Relaxed point defects in TaNiGa (Pnma)

Each is one defect in a periodic cell, named by the atoms that it adds and removes. Nearby atoms may have rearranged, and its site needn't be the most stable one. Unless it was free, the lattice is the bulk crystal's, which may come from another functional.

One Ni vacancy (Ga16Ni15Ta16), relaxed in r2SCAN:
47
Lattice="-6.2967 0 7.197 -6.2967 0 -7.197 6.2967 -7.4333 0" pbc="T T T"
Ga -1.764 -4.619 -6.351
Ta 0.094 -6.504 -5.985
Ta -3.075 -2.68 -4.925
Ga -4.932 -0.683 -4.277
Ni -0.976 -4.6 -4.093
Ni -7.273 -0.975 -4.093
Ni -5.374 -2.733 -3.149
Ga -1.275 -6.504 -2.77
Ga -7.74 -2.811 -2.782
Ga -1.443 -2.764 -2.782
Ta -3.248 -4.68 -2.312
Ta -9.545 -0.895 -2.312
Ta -3.249 -0.994 -2.226
Ta -6.439 -4.668 -1.294
Ta -0.143 -4.575 -1.316
Ta -6.44 -1 -1.316
Ga 1.621 -6.504 -1.079
Ga -4.576 -6.504 -0.883
Ga -4.59 -2.836 -0.831
Ni -2.223 -6.504 -0.477
Ni -2.223 -2.834 -0.474
Ni -8.52 -2.741 -0.474
Ni 3.989 -6.504 -0.442
Ni 2.198 -4.689 0.422
Ni -4.099 -0.886 0.422
Ni -4.036 -4.674 0.516
Ni -10.332 -0.901 0.516
Ga -1.764 -0.956 0.846
Ga -1.627 -4.656 0.87
Ga -7.924 -0.919 0.87
Ta 0.225 -6.504 1.26
Ta -6.144 -2.876 1.36
Ta 0.153 -2.699 1.36
Ta -2.969 -6.504 2.263
Ta 3.317 -6.504 2.336
Ta -3.075 -2.895 2.272
Ga 1.471 -4.622 2.732
Ga -4.826 -0.953 2.732
Ga -4.932 -4.892 2.92
Ni -0.881 -4.687 3.143
Ni -7.178 -0.888 3.143
Ni 0.897 -6.504 4.038
Ni -5.374 -2.842 4.048
Ga -1.495 -6.504 4.487
Ta -3.249 -4.581 4.971
Ta -6.439 -0.907 5.903
Ga -4.59 -2.739 6.366
